Relaxed point defects in AgAlO2 (P63/mmc)

Each is one defect in a periodic cell, named by the atoms that it adds and removes. Nearby atoms may have rearranged, and its site needn't be the most stable one. Unless it was free, the lattice is the bulk crystal's, which may come from another functional.

Ag in place of one Al atom (Ag25Al23O48, charge -2), loosely relaxed in r2SCAN:
96
Lattice="8.6398 4.9882 0 0 9.9763 0 0 0 12.2605" pbc="T T T"
Al 0 4.987 -0.001
Al 2.88 4.988 -0.001
Al 5.736 4.985 0.005
Al 4.319 7.484 0.001
Al 7.191 7.505 0.004
Ag 0.001 9.975 0.015
Al 7.187 12.45 0
O 1.458 4.203 0.948
O 2.907 6.615 0.948
O 4.365 9.139 0.949
O 5.73 11.599 0.947
O 2.895 1.67 0.97
O 4.273 4.153 0.95
O 0 6.635 0.971
O 5.746 6.659 0.975
O 7.181 9.187 0.951
O 0.004 2.008 1.069
O 1.736 8.976 1.063
O 6.904 13.959 1.07
Ag 1.442 4.161 3.049
Ag 4.319 4.158 3.05
Ag 2.88 6.65 3.048
Ag 4.321 9.145 3.048
Ag 5.76 11.636 3.048
Ag 0.002 1.679 3.082
Ag 2.876 1.661 3.06
Ag 5.764 6.649 3.063
Ag 0 6.656 3.059
Ag 1.455 9.137 3.075
Ag 7.199 9.147 3.05
Ag 7.187 14.124 3.08
O 2.88 1.663 5.177
O 1.439 4.155 5.178
O 4.323 4.158 5.179
O 7.204 4.161 5.184
O 8.638 6.645 5.184
O -0.001 6.65 5.177
O 2.88 6.65 5.176
O 5.761 6.65 5.181
O 1.436 9.147 5.177
O 4.321 9.145 5.176
O 7.199 9.143 5.179
O 5.762 11.641 5.178
Al 1.44 2.493 6.128
Al 4.32 2.494 6.129
Al 0 4.989 6.129
Al 2.88 4.987 6.129
Al 5.761 4.988 6.134
Al 1.439 7.483 6.126
Al 4.321 7.482 6.128
Al 7.2 7.482 6.133
Al 0.001 9.975 6.131
Al 2.879 9.976 6.125
Al 5.76 9.977 6.129
Al 7.202 12.471 6.13
O 0.001 3.326 7.079
O 2.879 3.324 7.081
O 1.441 5.821 7.079
O 4.319 5.82 7.083
O 7.205 5.817 7.08
O 0.003 8.318 7.077
O 2.88 8.313 7.076
O 5.759 8.314 7.082
O 1.437 10.804 7.076
O 4.318 10.806 7.079
O 7.2 10.809 7.081
O 5.76 13.3 7.08
Ag 1.454 0.84 9.18
Ag 0.004 3.321 9.198
Ag 2.881 3.328 9.211
Ag 1.44 5.819 9.208
Ag 4.316 5.818 9.21
Ag 7.191 5.823 9.179
Ag 2.875 8.316 9.194
Ag 5.759 8.318 9.21
Ag 4.322 10.807 9.21
Ag 7.199 10.806 9.211
Ag 5.766 13.301 9.199
Ag 8.638 13.283 9.181
O 1.733 1.002 11.194
O 6.908 5.988 11.2
O 8.639 12.963 11.195
O 0.001 3.342 11.285
O 2.909 3.365 11.31
O 1.459 5.78 11.31
O 4.279 5.826 11.313
O 2.895 8.304 11.278
O 5.734 8.345 11.311
O 4.366 10.811 11.309
O 7.182 10.764 11.311
O 5.747 13.293 11.285
Al 1.453 2.517 12.258
Al 4.321 2.495 12.258
Al 1.452 7.463 12.257
Al 2.904 9.975 12.254
Al 5.76 9.975 12.259

Ag in place of one Al atom (Ag25Al23O48, charge -1, atomic moments summing to 1 μB), loosely relaxed in r2SCAN:
96
Lattice="8.6398 4.9882 0 0 9.9763 0 0 0 12.2605" pbc="T T T"
Ag 0 0 -0.001
Al 0.001 4.989 0
Al 2.878 4.996 0
Al 5.717 4.972 0.045
Al 4.321 7.481 0
Al 7.189 7.511 0.014
Al 5.762 9.969 0
Al 7.167 12.435 0.031
Al 4.32 12.469 0
O 1.449 4.19 0.945
O 4.337 9.136 0.94
O 2.892 1.669 0.956
O 0.021 1.915 1.019
O 4.26 4.153 0.965
O 0.002 6.638 0.974
O 2.891 6.643 0.951
O 5.751 6.659 0.986
O 1.632 9.05 0.988
O 7.189 9.168 0.958
O 5.722 11.587 0.961
O 6.901 13.954 1.092
Ag 4.319 9.143 3.048
Ag 0.001 1.678 3.075
Ag 2.879 1.662 3.053
Ag 7.172 4.14 3.108
Ag 1.441 4.16 3.051
Ag 4.313 4.155 3.065
Ag 5.761 6.649 3.077
Ag 2.88 6.65 3.056
Ag 1.446 9.141 3.06
Ag 7.198 9.147 3.062
Ag 5.754 11.633 3.061
Ag 8.638 11.641 3.068
O 2.881 1.664 5.169
O 1.439 4.157 5.172
O 4.323 4.158 5.183
O 7.203 4.161 5.197
O 2.882 6.648 5.174
O 5.761 6.649 5.188
O 8.634 6.647 5.177
O 1.436 9.143 5.169
O 4.323 9.143 5.169
O 7.199 9.146 5.18
O 5.764 11.642 5.181
O 8.638 11.64 5.181
Al 0 0 6.129
Al 1.44 2.495 6.12
Al 4.321 2.494 6.129
Al 0.001 4.987 6.129
Al 2.88 4.987 6.129
Al 5.759 4.988 6.143
Al 1.442 7.481 6.124
Al 4.32 7.483 6.129
Al 7.2 7.483 6.134
Al 2.882 9.975 6.115
Al 5.76 9.978 6.129
Al 7.2 12.471 6.138
O 0.002 3.325 7.079
O 2.877 3.322 7.077
O 5.759 3.324 7.091
O 1.441 5.819 7.078
O 4.318 5.821 7.088
O 7.204 5.821 7.089
O 0.007 8.317 7.08
O 2.88 8.315 7.072
O 5.759 8.316 7.083
O 1.438 10.803 7.06
O 4.317 10.806 7.075
O 7.202 10.808 7.086
Ag 1.469 0.848 9.15
Ag 0.002 3.323 9.192
Ag 2.886 3.332 9.198
Ag 5.761 3.326 9.207
Ag 1.442 5.817 9.197
Ag 4.322 5.821 9.21
Ag 7.195 5.823 9.2
Ag 0 8.3 9.184
Ag 2.88 8.315 9.182
Ag 5.761 8.314 9.203
Ag 4.328 10.809 9.193
Ag 7.2 10.804 9.208
O 1.74 1.01 11.166
O 8.62 13.049 11.24
O 5.748 3.319 11.306
O 2.918 3.378 11.3
O 1.452 5.795 11.3
O 4.304 5.828 11.318
O 7.009 5.913 11.271
O 2.89 8.306 11.277
O 5.75 8.322 11.309
O 8.639 8.327 11.288
O 4.381 10.81 11.293
O 7.192 10.773 11.314
Al 1.475 2.528 12.229
Al 1.451 7.452 12.246
Al 2.923 9.994 12.215

Al in place of one O atom (Ag24Al25O47, charge +1), loosely relaxed in r2SCAN:
96
Lattice="8.6398 4.9882 0 0 9.9763 0 0 0 12.2605" pbc="T T T"
Al 5.758 5.017 0.024
Al 2.868 10 0.026
O 7.255 9.145 0.73
O 1.339 4.153 0.84
O 8.63 11.627 0.822
O 2.88 1.719 0.935
O 7.204 4.163 0.947
O 2.858 6.655 0.938
O 5.758 6.715 0.915
O 4.319 9.175 0.946
O 5.766 11.652 0.919
O 4.309 4.194 0.958
O 1.423 9.141 0.951
Al 8.543 8.677 1.868
Ag 0.02 1.581 2.942
Ag 8.636 11.501 3.029
Ag 2.84 1.699 3.069
Ag 4.419 4.218 3.07
Ag 2.93 6.713 3.059
Ag 5.841 6.723 3.058
Ag 1.408 9.105 3.069
Ag 4.246 9.182 3.068
Ag 5.71 11.723 3.056
Ag 7.247 14.106 3.069
Ag 1.716 4.29 3.306
Ag 6.927 9.35 3.404
O 0.01 1.617 5.208
O 4.32 4.116 5.166
O 0.007 6.603 5.21
O 2.881 6.598 5.164
O 5.769 6.617 5.174
O 1.453 9.107 5.16
O 4.34 9.105 5.174
O 2.892 11.601 5.177
O 5.772 11.586 5.18
O 7.202 14.097 5.163
O 1.444 4.101 5.356
O 7.215 9.084 5.432
Al 5.765 4.947 6.12
Al 1.438 7.448 6.114
Al 4.319 7.432 6.122
Al 2.89 9.931 6.124
Al 0.01 9.95 6.119
Al 4.337 12.421 6.126
Al 7.215 12.439 6.117
Al 1.446 2.429 6.168
Al 0.012 4.949 6.216
Al 2.889 4.936 6.183
Al 7.216 7.416 6.181
Al 5.767 9.925 6.211
O 2.935 3.257 7.113
O 1.459 5.816 7.112
O 4.322 5.77 7.078
O 7.191 5.761 7.093
O 5.709 8.234 7.127
O 0.009 8.299 7.064
O 2.881 8.269 7.064
O 1.468 10.747 7.094
O 4.329 10.759 7.089
O 7.204 10.82 7.126
O 5.77 13.267 7.069
O 0.029 3.244 7.17
Ag 0.001 8.309 9.144
Ag 0.007 3.282 9.191
Ag 2.905 3.322 9.174
Ag 5.763 3.329 9.177
Ag 1.464 5.825 9.155
Ag 4.331 5.815 9.182
Ag 7.202 5.798 9.203
Ag 2.871 8.314 9.176
Ag 5.723 8.307 9.164
Ag 1.44 10.788 9.213
Ag 4.302 10.807 9.186
Ag 7.179 10.822 9.154
O 1.485 5.839 11.229
O 5.672 8.366 11.241
O 7.143 10.85 11.211
O 0.013 3.255 11.266
O 2.929 3.382 11.277
O 5.764 3.376 11.303
O 4.34 5.854 11.301
O 2.853 8.351 11.307
O 4.278 10.846 11.299
O 8.634 13.302 11.252
O 1.364 0.872 11.399
O 7.266 5.857 11.378
Al 8.627 10.077 11.975
Al 1.553 2.539 12.121
Al 7.064 7.532 12.056
Al 2.909 5.034 12.225
Al 1.434 7.494 12.234
Al 4.28 7.514 12.25
Al 5.714 10.025 12.214
Al 7.188 12.488 12.229
Al 8.635 14.863 12.219
Al 4.344 2.529 12.253

Al in place of one O atom (Ag24Al25O47, charge +3), loosely relaxed in r2SCAN:
96
Lattice="8.6398 4.9882 0 0 9.9763 0 0 0 12.2605" pbc="T T T"
Al 5.769 4.986 0.022
Al 2.872 9.974 0.022
O 2.863 1.704 0.91
O 0.001 6.619 0.932
O 5.78 6.691 0.911
O 1.365 4.099 0.964
O 4.318 4.175 0.956
O 2.879 6.639 0.953
O 1.414 9.141 0.953
O 7.277 9.09 0.965
O 4.324 9.162 0.956
O 5.762 11.627 0.953
O 7.227 14.13 0.953
Al 0.001 3.272 1.77
Ag 2.832 1.702 3.059
Ag 4.389 4.205 3.072
Ag 0.002 6.626 3.061
Ag 2.948 6.71 3.068
Ag 5.81 6.692 3.059
Ag 1.436 9.099 3.071
Ag 4.253 9.19 3.073
Ag 5.691 11.699 3.071
Ag 7.206 14.086 3.071
Ag 0.001 1.469 3.16
Ag 1.655 4.312 3.235
Ag 6.99 9.304 3.233
O 2.87 1.66 5.166
O 4.311 4.153 5.159
O 7.2 4.158 5.158
O 2.876 6.64 5.157
O 5.769 6.648 5.165
O 1.438 9.146 5.158
O 4.327 9.141 5.161
O 5.761 11.628 5.16
O 8.638 11.622 5.16
O 0 1.65 5.262
O 1.426 4.146 5.261
O 7.212 9.135 5.259
Al 5.755 4.983 6.123
Al 1.44 7.482 6.115
Al 4.319 7.473 6.117
Al 2.884 9.971 6.124
Al 4.319 12.461 6.117
Al 7.198 12.47 6.116
Al 1.438 2.474 6.168
Al -0.001 4.99 6.18
Al 2.882 4.985 6.156
Al 7.201 7.462 6.168
Al -0.001 9.972 6.155
Al 5.757 9.973 6.156
O 2.895 3.311 7.08
O 1.444 5.839 7.091
O 4.316 5.813 7.073
O 7.178 5.794 7.104
O 0 8.309 7.06
O 2.882 8.306 7.065
O 5.745 8.299 7.08
O 8.639 8.309 7.133
O 1.461 10.782 7.104
O 4.323 10.801 7.075
O 7.196 10.826 7.092
O 5.757 13.296 7.066
Ag 2.907 3.342 9.141
Ag -0.001 8.284 9.144
Ag 5.732 8.33 9.142
Ag 1.456 5.818 9.171
Ag 4.337 5.829 9.171
Ag 7.205 5.801 9.195
Ag 2.872 8.314 9.176
Ag 8.638 8.297 9.204
Ag 1.434 10.787 9.196
Ag 4.302 10.818 9.172
Ag 7.183 10.807 9.171
Ag 5.767 13.303 9.176
O 5.784 3.34 11.313
O 2.944 3.4 11.256
O 1.474 5.787 11.295
O 4.365 5.853 11.296
O 0 8.221 11.264
O 2.858 8.327 11.313
O 5.698 8.388 11.257
O 4.277 10.84 11.295
O 7.168 10.775 11.295
O 1.355 0.837 11.375
O 0 3.235 11.38
O 7.285 5.825 11.374
Al 1.617 2.503 12.019
Al 7.024 7.49 12.019
Al 0.001 5.074 12.111
Al 2.951 5.034 12.217
Al 0.001 9.795 12.159
Al 5.69 10.022 12.218
Al 4.357 2.515 12.256
Al 1.454 7.463 12.257
Al 4.285 7.504 12.257
Al 7.187 12.451 12.258

Al in place of one O atom (Ag24Al25O47, charge -1), loosely relaxed in r2SCAN:
96
Lattice="8.6398 4.9882 0 0 9.9763 0 0 0 12.2605" pbc="T T T"
Al 5.764 5.015 0.006
Al 2.886 10.003 0.009
O 1.344 4.179 0.689
O 7.318 9.179 0.707
O 0.006 6.629 0.793
O 2.897 1.713 0.887
O 4.33 4.183 0.902
O 2.868 6.665 0.88
O 5.744 6.696 0.873
O 1.436 9.14 0.941
O 4.321 9.176 0.907
O 5.783 11.651 0.887
O 7.213 14.127 0.942
Al 0.028 3.904 1.899
Ag 8.615 6.659 2.845
Ag 0.002 6.379 3.044
Ag 2.818 1.696 3.062
Ag 4.426 4.156 3.063
Ag 2.894 6.66 3.053
Ag 5.785 6.657 3.058
Ag 1.388 9.114 3.066
Ag 4.203 9.165 3.064
Ag 5.757 11.623 3.059
Ag 7.247 14.087 3.069
Ag 1.778 4.223 3.415
Ag 6.869 9.138 3.387
O 4.31 4.122 5.217
O 2.871 6.612 5.217
O 5.746 6.616 5.226
O 8.634 6.62 5.205
O 1.44 9.118 5.165
O 4.321 9.115 5.21
O 2.882 11.609 5.214
O 5.76 11.6 5.212
O 8.636 11.607 5.234
O 7.19 14.106 5.169
O 1.422 4.113 5.471
O 7.209 9.107 5.452
Al 5.75 4.956 6.137
Al 4.302 7.444 6.14
Al 1.43 7.463 6.119
Al 2.88 9.946 6.132
Al 4.33 12.432 6.139
Al 7.204 12.449 6.121
Al 8.635 14.954 6.111
Al 1.426 2.434 6.187
Al 2.878 4.951 6.213
Al 7.201 7.425 6.186
Al 5.755 9.94 6.205
Al 8.634 9.951 6.239
O 2.937 3.255 7.141
O 1.437 5.85 7.139
O 4.309 5.78 7.113
O 7.183 5.763 7.103
O 5.696 8.249 7.141
O 2.862 8.296 7.081
O 1.448 10.751 7.099
O 4.323 10.769 7.103
O 7.193 10.834 7.139
O 5.774 13.277 7.086
O 8.638 13.305 7.065
O 8.63 8.217 7.198
Ag 1.462 5.841 9.148
Ag 0.002 8.32 9.145
Ag 7.178 10.831 9.148
Ag 2.907 3.319 9.176
Ag 5.77 3.335 9.177
Ag 4.332 5.82 9.187
Ag 7.201 5.8 9.216
Ag 2.874 8.326 9.176
Ag 5.734 8.312 9.18
Ag 8.637 8.256 9.187
Ag 1.441 10.786 9.212
Ag 4.309 10.809 9.186
O 0.003 3.214 11.229
O 2.947 3.368 11.244
O 1.492 5.867 11.185
O 7.156 10.857 11.186
O 5.793 3.374 11.284
O 4.34 5.85 11.271
O 0.007 8.326 11.252
O 2.859 8.365 11.285
O 5.709 8.361 11.253
O 4.305 10.842 11.281
O 1.371 0.863 11.384
O 7.28 5.852 11.389
Al 0.003 5.076 11.91
Al 1.557 2.537 12.101
Al 7.095 7.529 12.119
Al 4.362 2.526 12.235
Al 2.913 5.029 12.216
Al 1.447 7.495 12.224
Al 4.291 7.515 12.233
Al 0.004 9.882 12.233
Al 5.74 10.018 12.218
Al 7.205 12.483 12.226

Al in place of one O atom (Ag24Al25O47, charge -3), loosely relaxed in r2SCAN:
96
Lattice="8.6398 4.9882 0 0 9.9763 0 0 0 12.2605" pbc="T T T"
O 7.206 14.034 0.741
O 1.488 4.136 0.82
O 5.758 6.608 0.845
O 1.441 9.104 0.765
O 7.202 9.104 0.821
O 2.928 11.586 0.776
O 4.334 4.11 0.901
O 0.014 6.607 0.872
O 2.892 6.614 0.904
O 4.334 9.097 0.869
O 5.77 11.592 0.882
Al 0.345 1.112 1.85
Ag 4.305 4.282 3.039
Ag 1.395 4.418 3.014
Ag 2.876 6.784 3.042
Ag 5.733 6.842 3.043
Ag 4.214 9.351 3.043
Ag 7.011 9.58 2.999
Ag 5.646 11.881 3.026
Ag 8.58 11.899 3.034
Ag 2.487 1.848 3.125
Ag 7.366 4.613 3.14
Ag 1.437 9.263 3.174
Ag 8.324 7.458 3.566
O 4.312 4.147 5.174
O 0.004 6.648 5.196
O 2.883 6.646 5.172
O 4.333 9.127 5.216
O 5.76 11.631 5.167
O 1.439 4.145 5.267
O 5.768 6.64 5.264
O 1.458 9.125 5.337
O 7.218 9.108 5.271
O 2.895 11.622 5.308
O 7.183 14.114 5.306
O 0.011 1.628 5.487
Al 0.005 4.983 6.143
Al 2.873 4.977 6.122
Al 5.751 4.969 6.147
Al 1.448 7.47 6.146
Al 4.332 7.464 6.133
Al 5.774 9.956 6.123
Al 4.32 12.448 6.13
Al 7.192 12.46 6.122
Al 1.464 2.479 6.228
Al 2.904 9.958 6.174
Al 8.638 14.926 6.22
Al 7.194 7.463 6.262
O 2.906 3.338 7.113
O 1.45 5.835 7.09
O 4.295 5.793 7.084
O 2.922 8.267 7.108
O 5.753 8.305 7.124
O 4.37 10.781 7.098
O 7.196 10.819 7.078
O 5.722 13.267 7.091
O 8.633 13.255 7.115
O 0.011 3.37 7.19
O 7.143 5.78 7.186
O 1.495 10.766 7.185
Ag 0.005 8.26 9.14
Ag 0.012 3.3 9.239
Ag 2.901 3.308 9.163
Ag 1.451 5.793 9.166
Ag 4.32 5.788 9.172
Ag 7.188 5.793 9.215
Ag 2.901 8.271 9.174
Ag 5.76 8.29 9.179
Ag 1.472 10.771 9.195
Ag 4.345 10.772 9.162
Ag 7.205 10.777 9.159
Ag 5.753 13.265 9.156
O 2.929 3.308 11.219
O 1.46 5.78 11.245
O 0.02 8.188 11.173
O 2.907 8.248 11.245
O 5.755 8.266 11.239
O 4.356 10.742 11.229
O 1.421 10.776 11.218
O 7.218 10.757 11.243
O 5.737 13.239 11.222
O 0.024 3.212 11.312
O 4.332 5.765 11.263
O 7.237 5.813 11.263
Al 8.626 14.804 12.01
Al 1.533 2.477 12.141
Al 0.02 4.936 12.231
Al 5.777 4.927 12.232
Al 2.904 4.953 12.209
Al 1.457 7.421 12.203
Al 4.332 7.436 12.214
Al 7.165 7.459 12.194
Al 2.906 9.925 12.193
Al 5.771 9.925 12.201
Al 4.345 12.417 12.197
Al 7.2 12.399 12.195

Al in place of one O atom (Ag24Al25O47, charge +2, atomic moments summing to 0.7 μB), loosely relaxed in r2SCAN:
96
Lattice="8.6398 4.9882 0 0 9.9763 0 0 0 12.2605" pbc="T T T"
Al 5.757 5.015 0.025
Al 2.865 10 0.027
O 7.25 9.13 0.825
O 2.865 1.721 0.928
O 1.347 4.134 0.885
O 2.86 6.657 0.944
O 5.763 6.715 0.914
O 8.628 11.621 0.876
O 5.76 11.65 0.938
O 4.308 4.194 0.958
O 7.211 4.171 0.952
O 1.41 9.152 0.955
O 4.314 9.178 0.953
Al 8.581 8.506 1.838
Ag 8.638 11.55 3.038
Ag 0.009 1.541 3.066
Ag 2.837 1.701 3.066
Ag 4.41 4.22 3.071
Ag 2.938 6.715 3.062
Ag 5.823 6.709 3.059
Ag 1.415 9.101 3.071
Ag 4.231 9.19 3.07
Ag 5.697 11.724 3.063
Ag 7.228 14.101 3.07
Ag 1.704 4.302 3.277
Ag 6.916 9.338 3.327
O 0.014 1.618 5.239
O 4.323 4.122 5.162
O 0.01 6.603 5.175
O 2.886 6.605 5.158
O 5.776 6.62 5.17
O 1.454 9.114 5.158
O 4.343 9.111 5.165
O 2.889 11.605 5.174
O 5.775 11.592 5.166
O 7.209 14.103 5.158
O 1.444 4.108 5.317
O 7.223 9.095 5.351
Al 5.768 4.951 6.121
Al 4.326 7.44 6.117
Al 1.447 7.452 6.109
Al 0.013 9.948 6.137
Al 2.895 9.938 6.124
Al 4.337 12.428 6.121
Al 7.214 12.442 6.111
Al 1.449 2.438 6.172
Al 2.892 4.946 6.17
Al 0.014 4.953 6.195
Al 7.217 7.427 6.175
Al 5.772 9.935 6.185
O 2.925 3.269 7.101
O 1.457 5.817 7.099
O 4.326 5.779 7.074
O 7.19 5.765 7.099
O 0.012 8.289 7.057
O 2.889 8.275 7.063
O 5.734 8.252 7.105
O 1.473 10.75 7.102
O 4.337 10.767 7.082
O 7.21 10.812 7.106
O 5.772 13.267 7.066
O 0.021 3.268 7.158
Ag 0.001 8.295 9.141
Ag 0.003 3.295 9.196
Ag 2.907 3.332 9.161
Ag 1.461 5.824 9.159
Ag 4.333 5.822 9.177
Ag 7.203 5.8 9.201
Ag 2.872 8.314 9.177
Ag 5.727 8.319 9.153
Ag 1.438 10.79 9.21
Ag 4.304 10.812 9.182
Ag 7.181 10.816 9.157
Ag 5.766 13.303 9.177
O 5.675 8.384 11.244
O 7.148 10.83 11.244
O 0 3.26 11.305
O 2.932 3.398 11.267
O 5.768 3.37 11.311
O 1.472 5.827 11.257
O 4.344 5.863 11.299
O 2.848 8.351 11.313
O 4.274 10.852 11.3
O 8.631 13.266 11.257
O 1.353 0.869 11.394
O 7.27 5.856 11.381
Al 7.041 7.531 12.043
Al 8.625 10.076 12.026
Al 1.575 2.539 12.082
Al 2.921 5.042 12.221
Al 1.437 7.489 12.247
Al 5.702 10.03 12.218
Al 7.181 12.481 12.244
Al 8.631 14.832 12.186
Al 4.343 2.531 12.256
Al 4.277 7.519 12.253

Al in place of one Ag atom (Ag23Al25O48, charge +2), loosely relaxed in r2SCAN:
96
Lattice="8.6398 4.9882 0 0 9.9763 0 0 0 12.2605" pbc="T T T"
Al 1.467 2.51 0.024
Al 4.331 2.501 0.002
Al 0 4.982 0.012
Al 2.89 4.996 0.002
Al 5.765 4.993 0.012
Al 1.439 7.469 0.002
Al 4.308 7.492 0.002
Al 7.174 7.497 0.026
Al 0 9.949 0.026
Al 2.875 9.979 0.012
Al 5.747 9.982 0.001
Al 7.2 12.458 0.002
O 2.88 1.671 0.982
O 1.445 4.153 0.987
O 4.325 4.162 0.966
O 2.879 6.651 0.965
O 5.758 6.658 0.982
O 1.434 9.141 0.981
O 4.313 9.149 0.963
O 7.193 9.144 0.981
O 5.759 11.64 0.965
O 8.638 11.632 0.965
O 7.205 14.13 0.985
O 8.638 6.649 1.255
Al 0.002 1.66 3.063
Ag 2.845 1.665 3.063
Ag 1.423 4.12 3.062
Ag 4.321 4.16 3.062
Ag 7.221 4.191 3.063
Ag 0 6.649 3.062
Ag 2.875 6.644 3.064
Ag 5.793 6.652 3.064
Ag 4.318 9.148 3.064
Ag 7.214 9.117 3.063
Ag 1.426 9.171 3.063
Ag 5.762 11.645 3.063
O 0 1.661 4.871
O 2.881 1.67 5.143
O 1.444 4.153 5.141
O 5.758 6.659 5.143
O 1.435 9.142 5.146
O 7.193 9.143 5.144
O 7.206 14.131 5.141
O 4.326 4.161 5.159
O 2.879 6.65 5.165
O 4.313 9.149 5.165
O 5.76 11.642 5.165
O 8.639 11.631 5.159
Al 1.467 2.509 6.103
Al 4.329 2.503 6.126
Al 2.892 4.993 6.125
Al 5.765 4.994 6.114
Al 1.436 7.47 6.125
Al 4.31 7.49 6.126
Al 7.173 7.498 6.102
Al 0 9.948 6.102
Al 2.876 9.981 6.116
Al 5.748 9.982 6.126
Al 8.638 9.971 6.116
Al 7.203 12.458 6.126
O 1.399 0.856 7.01
O 0.001 3.277 7.008
O 7.241 5.844 7.009
O 2.883 3.329 7.07
O 5.777 3.338 7.071
O 1.439 5.8 7.073
O 4.335 5.828 7.073
O -0.001 8.31 7.07
O 2.863 8.322 7.073
O 5.756 8.316 7.071
O 4.305 10.818 7.074
O 7.2 10.791 7.075
Ag 1.427 0.84 9.194
Ag 2.881 3.329 9.195
Ag 5.769 3.332 9.194
Ag 1.439 5.811 9.194
Ag 4.325 5.823 9.194
Ag 7.212 5.829 9.194
Ag 0 8.309 9.195
Ag 2.87 8.318 9.194
Ag 5.758 8.316 9.195
Ag 8.639 8.299 9.193
Ag 4.313 10.812 9.194
Ag 7.199 10.802 9.195
O 2.885 3.33 11.32
O 5.775 3.338 11.315
O 1.438 5.801 11.314
O 4.335 5.829 11.315
O 2.863 8.323 11.313
O 5.756 8.316 11.319
O 4.304 10.818 11.313
O 7.2 10.79 11.315
O 8.639 13.297 11.321
O 1.399 0.856 11.378
O 0 3.277 11.378
O 7.241 5.844 11.378
